Relaxed structures from a DFT study of interstitial H in amorphous In-Ga oxide (In:Ga = 1:1)

They can include metastable forms and reference structures, such as a clean host or a free molecule. Learned potentials proposed many of the starting structures, and made any amorphous part.

A periodic cell (Ga36In36O108), relaxed in r2SCAN:
180
Lattice="13.2056 0 0 0 13.2056 0 0 0 13.2056" pbc="T T T"
Ga 1.83 6.46 0.165
In 10.554 4.607 0.458
In 0.996 3.278 0.619
O 6.396 8.404 0.561
Ga 12.535 8.874 0.633
O 7.18 3.319 0.738
O 4.428 3.233 0.824
Ga 5.848 4.535 0.823
O 9.074 6.279 0.896
Ga 2.47 9.349 1.044
O 2.966 7.581 1.081
In 6.622 12.705 1.054
O 9.699 2.598 1.172
O 1.596 5.136 1.435
O 11.893 11.039 1.371
O 1.744 11.925 1.428
O 4.588 0.122 1.532
In 11.364 1.456 1.617
Ga 7.579 9.352 1.66
O 0.743 9.456 1.7
O 2.146 1.876 1.848
O 9.377 9.072 1.835
O 7.823 11.182 1.76
Ga 3.992 1.855 2.015
O 5.394 5.878 1.951
In 4.898 7.958 2.034
Ga 10.136 7.277 2.094
O 11.802 8.13 2.138
O 11.129 5.454 2.229
O 3.821 9.887 2.167
In 9.864 11.117 2.333
O 12.887 2.747 2.425
Ga 0.239 11.523 2.421
In 8.092 2.588 2.535
O 10.183 0.014 2.608
O 7.041 0.821 2.729
In 3.658 11.855 2.686
O 12.901 0.074 2.935
Ga 0.878 1.489 3.143
O 6.563 8.836 3.109
O 6.938 4.201 3.328
In 2.297 5.794 3.36
Ga 13.041 8.684 3.424
In 11.986 4.312 3.683
Ga 5.468 5.39 3.74
O 4.478 1.831 3.816
O 4.017 7.091 3.789
O 9.375 7.073 3.774
O 0.997 7.393 3.922
O 9.571 3.341 3.959
O 3.857 4.481 4.029
O 0.224 10.512 4.014
In 8.545 5.229 4.104
Ga 5.924 0.685 4.193
O 2.277 12.334 4.179
O 5.069 12.213 4.351
In 11.187 13.173 4.437
O 10.406 11.102 4.497
O 0.778 4.74 4.552
O 1.584 1.794 4.781
O 6.643 6.511 4.783
Ga 7.107 8.335 4.759
O 11.836 8.669 4.948
O 11.963 2.553 4.983
O 11.48 5.783 5.198
Ga 4.157 3.162 5.321
Ga 10.258 7.678 5.305
O 7.602 11.727 5.297
Ga 2.676 0.458 5.443
Ga 10.168 2.531 5.526
O 8.694 8.929 5.467
Ga 1.571 11.049 5.454
O 9.626 0.765 5.606
In 3.955 8.06 5.596
O 6.741 1.247 5.741
In 0.182 6.57 5.697
O 5.765 9.251 5.739
Ga 12.006 10.479 5.659
Ga 5.853 11.121 5.652
O 12.491 12.401 5.797
O 5.786 3.837 5.944
O 2.847 9.781 5.929
Ga 9.093 10.677 5.878
In 0.638 3.241 6.038
O 8.774 5.308 6.098
Ga 8.063 0.126 6.434
O 3.826 1.534 6.351
O 2.266 6.881 6.375
O 0.359 10.321 6.737
O 2.937 3.878 6.763
In 6.816 5.639 6.796
O 2.128 12.444 6.756
O 4.822 6.588 7.017
In 10.618 5.183 7.117
O 10.424 7.359 7.083
O 10.674 10.364 7.075
Ga 6.645 2.688 7.187
O 10.222 3.1 7.225
Ga 3.235 5.633 7.383
O 5.466 11.653 7.399
O 0.419 1.865 7.548
O 12.935 4.728 7.5
O 0.018 7.665 7.506
O 8.606 11.775 7.531
In 1.707 8.929 7.618
In 13.047 13.102 7.662
O 7.85 1.306 8.017
O 7.37 7.269 8.042
Ga 3.432 2.298 8.076
O 7.316 4.178 8.199
In 3.546 11.982 8.258
O 11.012 0.058 8.4
O 5.225 2.617 8.434
In 11.436 8.614 8.394
O 3.565 8.774 8.587
Ga 10.256 11.598 8.59
In 5.491 7.974 8.689
In 9.777 1.795 8.822
In 7.002 11.294 8.91
O 10.108 5.729 9.04
In 0.462 6.186 8.997
O 3.522 0.655 9.136
In 13.094 3.174 9.131
O 2.529 5.761 9.062
Ga 8.77 7.028 9.184
O 0.909 12.394 9.3
O 2.214 2.9 9.366
O 9.665 8.571 9.544
O 11.559 10.546 9.615
O 1.183 9.545 9.674
O 11.03 3.267 9.812
O 6.365 9.557 9.772
In 6.007 1.423 9.889
O 5.337 6.296 9.88
O 12.434 7.517 9.952
In 6.526 4.638 10.097
Ga 0.098 10.955 10.108
O 3.822 11.185 10.132
O 8.937 11.445 10.075
O 6.387 12.685 10.284
In 1.808 0.98 10.418
O 13.059 1.538 10.442
O 0.49 4.709 10.472
Ga 2.399 4.431 10.566
Ga 10.103 4.85 10.624
In 3.033 9.326 10.608
O 7.253 2.83 10.716
O 8.242 5.958 10.739
O 9.659 1.063 10.895
O 4.346 4.127 10.989
In 9.857 9.725 11.237
Ga 4.507 6.321 11.522
Ga 8.923 12.685 11.494
In 11.463 2.09 11.614
O 4.484 8.228 11.614
In 4.568 12.501 11.56
Ga 12.129 7.224 11.679
O 4.952 1.34 11.751
O 11.019 5.842 11.933
O 2.71 5.947 11.854
In 6.154 9.528 11.896
O 9.69 3.67 11.987
O 8.159 8.874 12.037
O 0.007 11.379 11.971
O 2.553 13.081 12.009
O 2.165 2.931 12.096
Ga 4.015 2.81 12.244
O 11.427 8.846 12.38
In 8.222 2.326 12.464
O 6.011 5.658 12.514
O 10.034 11.495 12.453
In 7.801 6.894 12.623
O 2.463 10.095 12.568
O 7.876 0.29 12.792
Ga 1.661 11.745 12.796
O 0.299 7.41 12.94
O 5.665 11.323 12.86
Ga 11.725 11.945 12.934
O 11.869 0.53 13.06
O 12.233 3.284 13.153

A periodic cell (Ga36HIn36O108, charge -1), relaxed in r2SCAN:
181
Lattice="13.2056 0 0 0 13.2056 0 0 0 13.2056" pbc="T T T"
Ga 1.877 6.416 0.139
In 10.571 4.64 0.475
In 1.007 3.271 0.593
O 6.407 8.462 0.596
Ga 12.594 8.679 0.58
O 4.427 3.226 0.816
O 7.179 3.289 0.798
Ga 5.856 4.524 0.869
O 9.123 6.427 0.875
O 3.016 7.553 1.022
In 6.548 12.77 1.024
O 9.72 2.561 1.107
Ga 2.466 9.309 1.055
O 1.621 5.127 1.419
O 4.524 0.143 1.535
O 11.817 11.229 1.515
O 1.685 11.891 1.455
In 11.37 1.438 1.677
O 0.704 9.361 1.658
Ga 7.525 9.495 1.697
O 7.772 11.315 1.821
O 2.076 1.936 1.929
O 9.344 9.291 1.882
Ga 3.913 1.876 2.036
O 5.535 5.807 2.115
Ga 9.993 7.549 2.07
In 4.932 7.887 2.073
O 11.777 8.011 2.084
O 3.821 9.885 2.136
O 12.853 2.854 2.305
O 10.765 5.208 2.454
In 9.805 11.35 2.502
Ga 0.173 11.705 2.505
In 8.211 2.465 2.556
In 3.598 11.843 2.669
O 10.113 0.229 2.832
O 7.012 0.802 2.768
O 12.882 0.226 2.986
O 6.55 8.885 3.135
Ga 0.757 1.71 3.321
In 2.317 5.803 3.346
O 7.247 4.151 3.415
Ga 12.998 8.721 3.383
O 3.855 7.222 3.737
O 4.49 1.826 3.811
In 11.974 4.141 3.788
In 9.007 5.18 3.838
O 9.331 7.215 3.775
Ga 5.681 5.119 3.869
O 0.917 7.393 3.88
O 9.799 3.109 3.992
O 3.891 4.483 3.966
O 0.208 10.552 3.987
Ga 5.877 0.626 4.212
O 2.236 12.338 4.191
O 4.995 12.161 4.343
O 0.825 4.713 4.545
O 10.345 11.231 4.587
In 11.182 0.449 4.672
O 1.859 1.93 4.768
O 12.395 2.294 4.825
O 6.618 6.523 4.8
Ga 7.09 8.323 4.765
O 11.76 8.783 4.874
O 11.521 5.708 5.172
Ga 4.011 3.126 5.268
Ga 10.211 7.829 5.297
O 7.533 11.707 5.317
Ga 1.551 11.041 5.442
Ga 2.709 0.435 5.451
O 8.642 8.968 5.53
In 0.203 6.534 5.648
In 3.938 8.041 5.583
Ga 11.949 10.604 5.614
Ga 5.796 11.092 5.659
O 9.463 0.858 5.789
Ga 9.303 2.778 5.767
H 7.76 2.891 5.812
O 5.659 3.893 5.82
O 5.738 9.222 5.764
O 12.442 12.486 5.804
O 6.466 1.016 5.902
O 8.894 5.067 5.911
O 2.817 9.775 5.939
Ga 9.056 10.725 5.899
In 0.75 3.231 6.093
O 3.828 1.514 6.4
O 2.266 6.852 6.357
Ga 7.948 0.082 6.515
In 6.947 5.632 6.681
O 0.31 10.365 6.715
O 2.901 3.87 6.754
O 2.113 12.439 6.767
O 4.844 6.573 7.004
O 10.423 7.327 7.022
Ga 6.582 2.699 7.063
In 10.692 5.165 7.09
O 10.669 10.356 7.098
O 10.412 3.05 7.186
Ga 3.268 5.618 7.347
O 0.013 7.67 7.446
O 5.429 11.586 7.421
O 12.97 4.721 7.501
O 0.458 1.848 7.599
In 1.674 8.963 7.611
O 8.575 11.741 7.556
In 13.081 13.08 7.677
O 7.395 7.243 7.988
O 7.819 1.284 8.114
Ga 3.46 2.247 8.114
O 7.281 4.191 8.11
In 11.425 8.608 8.345
In 3.526 11.965 8.272
O 11.039 0.02 8.432
O 5.249 2.623 8.425
In 5.483 7.949 8.622
O 3.531 8.741 8.592
Ga 10.252 11.577 8.606
In 9.829 1.767 8.781
In 0.524 6.189 8.939
In 6.985 11.235 8.92
O 2.58 5.748 9.037
O 10.043 5.682 8.993
O 3.512 0.622 9.176
In 13.089 3.175 9.152
Ga 8.748 7.017 9.189
O 0.904 12.384 9.343
O 2.246 2.896 9.375
O 9.679 8.539 9.543
O 11.546 10.518 9.645
O 1.158 9.542 9.684
In 6.178 1.408 9.812
O 11.023 3.269 9.825
O 6.363 9.492 9.762
O 5.384 6.341 9.912
O 12.426 7.471 9.873
In 6.484 4.623 10.001
Ga 0.075 10.953 10.149
O 3.825 11.153 10.137
O 8.934 11.433 10.086
O 6.38 12.653 10.259
O 0.526 4.733 10.442
In 1.803 0.995 10.458
O 13.059 1.562 10.49
Ga 2.436 4.433 10.542
Ga 10.063 4.84 10.608
In 3.019 9.307 10.612
O 7.289 2.883 10.706
O 8.209 5.962 10.733
O 9.66 1.072 10.889
O 4.399 4.144 10.979
In 9.882 9.723 11.233
Ga 4.539 6.34 11.541
In 4.563 12.538 11.502
Ga 8.943 12.691 11.499
In 11.44 2.119 11.646
Ga 12.127 7.177 11.594
O 4.477 8.242 11.643
O 5.022 1.356 11.691
O 2.743 5.938 11.817
O 10.963 5.864 11.91
In 6.137 9.545 11.897
O 9.665 3.711 12.01
O 8.154 8.905 12.024
O 13.185 11.393 12.01
O 2.552 13.06 12.033
O 2.214 2.912 12.08
Ga 4.074 2.805 12.218
O 11.47 8.808 12.349
O 10.052 11.498 12.444
In 8.21 2.351 12.477
O 5.988 5.715 12.614
In 7.784 6.928 12.61
O 2.409 10.06 12.572
O 7.871 0.303 12.785
O 5.646 11.355 12.833
Ga 1.647 11.724 12.821
O 0.307 7.282 12.864
Ga 11.714 11.961 13.003
O 11.847 0.563 13.089
O 12.268 3.43 13.05

A periodic cell (Ga36HIn36O108, charge -1), relaxed in HSE06:
181
Lattice="13.2056 0 0 0 13.2056 0 0 0 13.2056" pbc="T T T"
Ga 1.894 6.428 0.151
In 10.572 4.644 0.481
In 1.018 3.309 0.598
O 6.405 8.491 0.599
Ga 12.598 8.665 0.583
O 4.481 3.213 0.796
O 7.214 3.364 0.777
Ga 5.857 4.558 0.861
O 9.162 6.452 0.854
O 3.034 7.592 0.981
Ga 2.463 9.334 1.038
In 6.571 12.776 1.004
O 9.706 2.542 1.117
O 1.642 5.145 1.441
O 1.692 11.885 1.445
O 4.554 0.129 1.535
O 11.815 11.213 1.51
In 11.368 1.45 1.677
O 0.704 9.354 1.657
Ga 7.511 9.519 1.708
O 7.781 11.334 1.823
O 2.134 1.926 1.86
O 9.326 9.309 1.89
Ga 3.971 1.871 2.006
O 5.498 5.822 2.113
Ga 9.98 7.578 2.073
In 4.916 7.903 2.071
O 11.767 8.014 2.08
O 3.829 9.906 2.106
O 12.894 2.794 2.344
In 8.178 2.531 2.542
O 10.766 5.137 2.465
In 9.815 11.342 2.52
Ga 0.18 11.652 2.49
O 7.01 0.849 2.732
In 3.621 11.842 2.667
O 10.178 0.197 2.837
O 12.921 0.184 2.979
O 6.546 8.88 3.13
Ga 0.861 1.611 3.2
O 7.254 4.221 3.402
In 2.303 5.794 3.396
Ga 12.978 8.691 3.4
O 3.8 7.262 3.714
O 4.502 1.85 3.788
In 11.985 4.104 3.795
O 9.351 7.204 3.769
Ga 5.682 5.152 3.864
In 9.038 5.173 3.892
O 0.857 7.336 3.893
O 9.735 3.101 3.999
O 3.9 4.511 4.012
O 0.213 10.521 3.985
Ga 5.891 0.649 4.192
O 2.27 12.293 4.194
O 5.033 12.176 4.315
O 0.816 4.666 4.557
O 10.338 11.198 4.589
In 11.228 0.427 4.656
O 1.756 1.845 4.758
O 6.528 6.558 4.832
Ga 7.06 8.331 4.771
O 12.236 2.326 4.928
O 11.73 8.777 4.869
O 11.521 5.65 5.192
Ga 4.055 3.131 5.284
Ga 10.185 7.817 5.316
O 7.548 11.698 5.324
Ga 1.551 11.003 5.439
Ga 2.679 0.409 5.455
O 8.619 8.951 5.54
In 3.929 8.006 5.586
Ga 11.938 10.577 5.622
Ga 5.808 11.097 5.632
In 0.191 6.481 5.675
O 5.703 9.238 5.733
O 9.492 0.784 5.785
Ga 9.355 2.648 5.758
O 5.691 3.885 5.828
O 12.438 12.459 5.809
O 6.525 1.052 5.861
H 7.843 3.006 5.873
O 8.861 5.268 5.937
O 2.786 9.716 5.945
Ga 9.057 10.706 5.905
In 0.685 3.175 6.073
O 2.271 6.767 6.299
O 3.81 1.502 6.355
Ga 7.95 0.067 6.518
In 6.921 5.663 6.706
O 0.3 10.344 6.707
O 2.922 3.831 6.77
O 2.127 12.393 6.759
O 4.823 6.583 7.037
O 10.482 7.332 7.029
Ga 6.614 2.711 7.074
In 10.645 5.161 7.091
O 10.657 10.349 7.106
O 10.357 3.064 7.21
Ga 3.257 5.59 7.346
O 5.452 11.589 7.393
O 12.974 4.699 7.51
O 0.051 7.652 7.453
O 0.454 1.833 7.615
In 1.662 8.977 7.633
O 8.562 11.726 7.565
In 13.04 13.082 7.669
O 7.373 7.258 8.033
O 7.845 1.296 8.104
Ga 3.452 2.259 8.087
O 7.229 4.221 8.138
In 3.58 11.981 8.229
O 11.017 0.013 8.433
O 5.255 2.557 8.392
In 11.434 8.595 8.366
O 3.508 8.729 8.607
Ga 10.238 11.568 8.609
In 5.46 7.952 8.655
In 9.84 1.767 8.8
In 0.529 6.17 8.933
In 6.984 11.239 8.92
O 2.574 5.735 9.033
O 10.017 5.67 9
O 3.449 0.619 9.107
In 13.114 3.18 9.163
Ga 8.735 7.012 9.218
O 0.82 12.401 9.338
O 2.26 2.889 9.394
O 9.695 8.517 9.567
O 11.529 10.508 9.646
O 1.15 9.567 9.689
In 6.196 1.438 9.821
O 11.044 3.264 9.833
O 6.33 9.523 9.763
O 5.397 6.362 9.944
O 12.446 7.458 9.872
In 6.493 4.649 10.039
O 3.786 11.186 10.104
O 8.924 11.445 10.096
Ga 0.05 10.957 10.155
O 6.318 12.675 10.187
In 1.786 0.949 10.391
O 0.532 4.737 10.44
O 13.085 1.599 10.524
Ga 2.441 4.434 10.556
Ga 10.095 4.833 10.612
In 3.012 9.345 10.604
O 7.287 2.899 10.732
O 8.216 5.967 10.767
O 9.687 1.08 10.893
O 4.421 4.156 10.974
In 9.878 9.717 11.239
In 4.557 12.545 11.471
Ga 8.978 12.703 11.503
O 4.988 1.359 11.649
Ga 4.535 6.381 11.554
Ga 12.142 7.174 11.593
O 4.471 8.282 11.624
In 11.46 2.128 11.659
O 2.755 5.946 11.828
O 11.005 5.839 11.91
In 6.136 9.554 11.898
O 9.696 3.704 12.017
O 8.143 8.904 12.006
O 13.182 11.414 12.011
O 2.543 13.072 11.996
O 2.228 2.997 12.111
Ga 4.075 2.821 12.201
O 11.479 8.8 12.345
O 10.066 11.493 12.43
In 8.228 2.367 12.488
O 5.985 5.766 12.628
In 7.792 6.945 12.623
O 2.402 10.086 12.559
O 7.864 0.32 12.749
O 5.668 11.384 12.789
Ga 1.648 11.747 12.81
O 0.312 7.273 12.874
Ga 11.716 11.962 13.013
O 11.817 0.563 13.099
O 12.265 3.404 13.109

A periodic cell (Ga36HIn36O108, charge +1), relaxed in r2SCAN:
181
Lattice="13.2056 0 0 0 13.2056 0 0 0 13.2056" pbc="T T T"
Ga 1.826 6.465 0.156
In 10.554 4.6 0.468
In 0.997 3.276 0.615
O 6.396 8.404 0.563
Ga 12.524 8.877 0.634
O 7.194 3.332 0.743
O 4.436 3.235 0.826
Ga 5.852 4.538 0.811
O 9.067 6.267 0.923
O 2.96 7.57 1.104
Ga 2.472 9.344 1.061
In 6.631 12.7 1.058
O 9.709 2.61 1.194
O 1.587 5.139 1.424
O 11.893 11.04 1.373
O 1.75 11.925 1.435
O 4.596 0.122 1.538
In 11.372 1.457 1.618
Ga 7.582 9.339 1.668
O 0.738 9.462 1.696
O 2.146 1.877 1.845
O 7.827 11.168 1.76
O 9.376 9.049 1.878
Ga 3.992 1.854 2.013
O 5.426 5.88 1.952
In 4.905 7.955 2.03
Ga 10.141 7.261 2.118
O 11.804 8.132 2.15
O 11.128 5.457 2.243
O 3.818 9.878 2.193
In 9.867 11.107 2.321
O 12.89 2.755 2.438
Ga 0.239 11.54 2.42
In 8.097 2.583 2.541
O 10.181 0.008 2.604
O 7.048 0.818 2.734
In 3.66 11.856 2.689
O 12.9 0.088 2.94
Ga 0.886 1.499 3.149
O 6.575 8.801 3.116
In 2.312 5.809 3.329
O 6.933 4.182 3.365
Ga 13.068 8.71 3.4
In 12.031 4.341 3.686
Ga 5.466 5.394 3.739
O 4.47 1.828 3.82
O 9.394 7.035 3.828
O 4.061 7.075 3.807
O 1.047 7.438 3.897
O 9.554 3.352 4
O 3.851 4.479 4.001
O 0.226 10.529 4.014
In 8.533 5.218 4.107
Ga 5.922 0.687 4.188
O 2.278 12.354 4.18
O 5.07 12.218 4.359
In 11.183 13.134 4.424
O 10.418 11.082 4.496
O 0.801 4.791 4.56
O 1.607 1.82 4.779
O 6.698 6.487 4.818
Ga 7.114 8.338 4.776
O 12.006 2.633 5.027
O 11.882 8.661 4.962
O 11.501 5.796 5.219
Ga 4.122 3.168 5.3
Ga 10.287 7.732 5.31
O 7.612 11.743 5.298
Ga 2.686 0.472 5.443
Ga 10.228 2.518 5.523
O 8.709 8.94 5.463
Ga 1.575 11.076 5.458
O 9.662 0.767 5.621
In 3.936 8.105 5.577
O 6.749 1.26 5.734
In 0.204 6.648 5.662
O 5.773 9.258 5.741
Ga 12.023 10.487 5.666
Ga 5.862 11.132 5.657
O 12.499 12.41 5.798
O 5.742 3.847 5.95
O 2.858 9.822 5.946
Ga 9.101 10.691 5.883
In 0.7 3.279 6.052
O 8.736 5.195 6.198
Ga 8.077 0.137 6.43
O 3.824 1.559 6.36
O 2.245 6.94 6.388
O 2.901 3.905 6.746
H 8.706 4.336 6.671
O 0.37 10.333 6.741
In 6.644 5.66 6.831
O 2.13 12.468 6.762
O 4.759 6.635 7.016
O 10.389 7.343 7.08
O 10.687 10.36 7.075
Ga 6.596 2.655 7.17
O 10.086 3.193 7.192
In 10.838 5.222 7.176
Ga 3.187 5.658 7.376
O 5.478 11.661 7.404
O 0.414 1.89 7.548
O 12.967 4.739 7.545
O 13.2 7.67 7.518
O 8.624 11.783 7.526
In 1.7 8.944 7.631
In 13.062 13.12 7.663
O 7.848 1.307 8.012
O 7.343 7.263 8.019
Ga 3.427 2.287 8.091
O 7.298 4.173 8.144
In 3.551 11.971 8.26
O 11.018 0.081 8.39
O 5.217 2.624 8.45
In 11.419 8.625 8.394
O 3.56 8.805 8.597
Ga 10.267 11.617 8.593
In 5.48 8.006 8.719
In 9.774 1.81 8.816
In 7.017 11.306 8.91
O 10.07 5.696 9.02
In 0.482 6.223 9.039
O 3.52 0.649 9.139
O 2.532 5.775 9.072
In 13.128 3.174 9.163
Ga 8.757 7.021 9.153
O 0.908 12.389 9.303
O 2.22 2.905 9.374
O 9.642 8.567 9.527
O 11.552 10.55 9.621
O 1.167 9.526 9.692
O 11.04 3.268 9.788
O 5.34 6.28 9.849
O 6.391 9.567 9.779
In 6.016 1.419 9.894
O 12.383 7.502 9.955
In 6.537 4.633 10.091
Ga 0.095 10.953 10.115
O 3.82 11.189 10.142
O 8.944 11.453 10.071
O 6.395 12.685 10.292
In 1.814 0.964 10.429
O 13.071 1.536 10.461
O 0.501 4.723 10.494
Ga 2.407 4.433 10.585
Ga 10.094 4.851 10.626
In 3.027 9.333 10.624
O 7.281 2.832 10.69
O 8.242 5.956 10.727
O 9.66 1.065 10.887
O 4.358 4.134 10.995
In 9.852 9.726 11.225
Ga 4.52 6.315 11.505
Ga 8.928 12.689 11.497
In 11.458 2.087 11.613
O 4.506 8.223 11.583
In 4.577 12.502 11.569
Ga 12.111 7.224 11.692
O 4.965 1.345 11.753
O 10.998 5.842 11.941
O 2.72 5.96 11.852
In 6.166 9.531 11.902
O 9.703 3.657 11.984
O 8.169 8.869 12.05
O 0.013 11.376 11.978
O 2.564 13.079 12.024
O 2.174 2.938 12.096
Ga 4.023 2.81 12.246
O 11.413 8.847 12.386
In 8.218 2.329 12.462
O 6.023 5.661 12.503
O 10.032 11.491 12.454
In 7.816 6.889 12.627
O 2.473 10.089 12.585
O 7.882 0.296 12.798
Ga 1.668 11.74 12.803
O 0.293 7.415 12.938
O 5.672 11.322 12.868
Ga 11.724 11.944 12.93
O 11.861 0.528 13.059
O 12.231 3.278 13.16

A periodic cell (Ga36HIn36O108, charge +1), relaxed in HSE06:
181
Lattice="13.2056 0 0 0 13.2056 0 0 0 13.2056" pbc="T T T"
Ga 1.852 6.461 0.165
In 10.573 4.601 0.464
In 0.998 3.297 0.631
O 6.395 8.43 0.566
Ga 12.542 8.806 0.62
O 7.212 3.371 0.742
O 4.465 3.216 0.823
Ga 5.847 4.55 0.812
O 9.099 6.287 0.892
Ga 2.469 9.362 1.046
In 6.636 12.709 1.035
O 2.978 7.598 1.072
O 9.706 2.616 1.209
O 1.611 5.15 1.447
O 11.881 11.068 1.395
O 1.739 11.91 1.429
O 4.602 0.117 1.553
In 11.358 1.459 1.628
O 0.728 9.44 1.67
Ga 7.576 9.351 1.681
O 7.83 11.179 1.742
O 2.145 1.898 1.859
O 9.364 9.053 1.908
Ga 3.994 1.851 2.014
O 5.404 5.887 1.954
In 4.899 7.965 2.027
Ga 10.132 7.256 2.127
O 11.796 8.121 2.144
O 11.131 5.442 2.241
O 3.819 9.893 2.168
In 9.864 11.104 2.329
O 12.873 2.754 2.44
Ga 0.229 11.551 2.421
In 8.083 2.611 2.539
O 10.193 13.204 2.61
O 7.045 0.843 2.705
In 3.669 11.854 2.691
O 12.902 0.093 2.955
Ga 0.874 1.512 3.148
O 6.577 8.782 3.116
O 6.933 4.213 3.357
In 2.315 5.807 3.36
Ga 13.064 8.711 3.389
In 12.049 4.367 3.689
Ga 5.467 5.409 3.738
O 4.489 1.843 3.812
O 9.405 7 3.839
O 4.048 7.095 3.802
O 1.022 7.421 3.89
O 9.505 3.348 4.023
O 3.862 4.503 4.043
O 0.24 10.522 3.998
Ga 5.931 0.688 4.171
In 8.516 5.21 4.158
O 2.305 12.337 4.187
O 5.108 12.206 4.326
In 11.172 13.106 4.423
O 10.417 11.07 4.494
O 0.806 4.79 4.573
O 1.567 1.803 4.792
O 6.686 6.483 4.841
Ga 7.11 8.33 4.779
O 11.874 8.668 4.947
O 11.998 2.692 5.03
O 11.518 5.802 5.236
Ga 4.146 3.163 5.311
Ga 10.297 7.721 5.311
O 7.64 11.729 5.297
Ga 2.655 0.468 5.452
Ga 10.228 2.528 5.521
O 8.711 8.921 5.462
Ga 1.593 11.053 5.452
O 9.685 0.771 5.616
In 3.944 8.089 5.588
Ga 5.888 11.129 5.63
O 6.751 1.23 5.731
In 0.212 6.655 5.666
O 5.769 9.259 5.716
Ga 12.026 10.476 5.668
O 12.481 12.401 5.801
Ga 9.109 10.669 5.884
O 5.768 3.825 5.965
O 2.855 9.787 5.952
In 0.684 3.278 6.058
O 8.719 5.195 6.236
O 3.802 1.557 6.345
Ga 8.099 0.135 6.421
O 2.252 6.917 6.372
H 8.716 4.34 6.709
O 0.379 10.317 6.715
O 2.916 3.894 6.762
O 2.145 12.439 6.756
In 6.634 5.651 6.859
O 4.76 6.631 7.028
O 10.413 7.337 7.081
O 10.686 10.352 7.073
Ga 6.607 2.635 7.185
O 10.089 3.205 7.188
In 10.85 5.223 7.187
Ga 3.188 5.651 7.376
O 5.501 11.641 7.377
O 0.014 7.672 7.516
O 8.619 11.772 7.529
O 0.382 1.899 7.554
O 12.966 4.737 7.558
In 1.7 8.954 7.638
In 13.021 13.137 7.646
O 7.894 1.326 7.984
Ga 3.421 2.287 8.088
O 7.328 7.252 8.051
O 7.252 4.173 8.18
In 3.609 11.993 8.214
O 10.999 0.07 8.384
O 5.221 2.547 8.438
In 11.417 8.608 8.402
O 3.546 8.767 8.609
Ga 10.254 11.606 8.595
In 5.473 8.007 8.745
In 9.801 1.811 8.806
In 7.019 11.313 8.908
O 10.045 5.677 9.019
In 0.503 6.217 9.024
O 3.452 0.638 9.093
O 2.536 5.764 9.068
In 13.146 3.183 9.182
Ga 8.747 7.009 9.177
O 0.813 12.406 9.291
O 2.225 2.896 9.39
O 9.655 8.541 9.548
O 11.532 10.533 9.615
O 1.165 9.55 9.686
O 11.051 3.262 9.788
O 6.37 9.59 9.776
In 6.025 1.456 9.943
O 5.347 6.292 9.874
O 12.402 7.486 9.937
In 6.539 4.652 10.124
Ga 0.068 10.952 10.113
O 3.779 11.207 10.097
O 8.933 11.463 10.079
O 6.318 12.702 10.218
In 1.784 0.912 10.375
O 13.085 1.569 10.489
O 0.515 4.737 10.482
Ga 2.416 4.43 10.596
Ga 10.111 4.834 10.623
In 3.023 9.359 10.608
O 7.268 2.855 10.742
O 8.242 5.956 10.75
O 9.683 1.072 10.876
O 4.375 4.124 10.993
In 9.851 9.715 11.23
Ga 4.523 6.352 11.518
In 4.553 12.497 11.525
Ga 8.973 12.701 11.501
In 11.467 2.093 11.623
O 4.506 8.258 11.565
O 4.922 1.334 11.741
Ga 12.121 7.204 11.668
O 11.02 5.82 11.927
O 2.741 5.964 11.859
In 6.169 9.543 11.902
O 9.724 3.646 11.99
O 8.159 8.866 12.033
O 0.002 11.394 11.974
O 2.543 13.072 11.988
O 2.18 3.005 12.133
Ga 4.015 2.817 12.248
O 11.43 8.825 12.372
O 10.051 11.48 12.435
In 8.236 2.343 12.487
O 6.016 5.695 12.522
In 7.819 6.9 12.633
O 2.463 10.101 12.568
O 7.882 0.308 12.767
O 5.68 11.352 12.82
Ga 1.657 11.746 12.796
O 0.296 7.368 12.927
Ga 11.727 11.945 12.95
O 11.818 0.533 13.071
O 12.243 3.281 13.166
